Relaxed crystal structures

Hf2ZnAl5 (Pbam), relaxed in r2SCAN:
{"group": "Pbam", "cell": {"a": 5.713, "b": 11.412, "c": 4.055}, "sites": [["Hf", "4g", 0.2452, 0.373, 0], ["Zn", "2b", 0, 0, 0.5], ["Al", "2d", 0, 0.5, 0.5], ["Al", "4g", 0.2447, 0.1228, 0], ["Al", "4h", 0.0022, 0.7519, 0.5]]}

Hf2ZnAl3 (P63/mmc), relaxed in r2SCAN:
{"group": "P6_3/mmc", "cell": {"a": 5.248, "c": 8.457}, "sites": [["Hf", "4f", "1/3", "2/3", 0.0683], ["Zn", "2a", 0, 0, 0], ["Al", "6h", 0.8295, 0.659, 0.25]]}
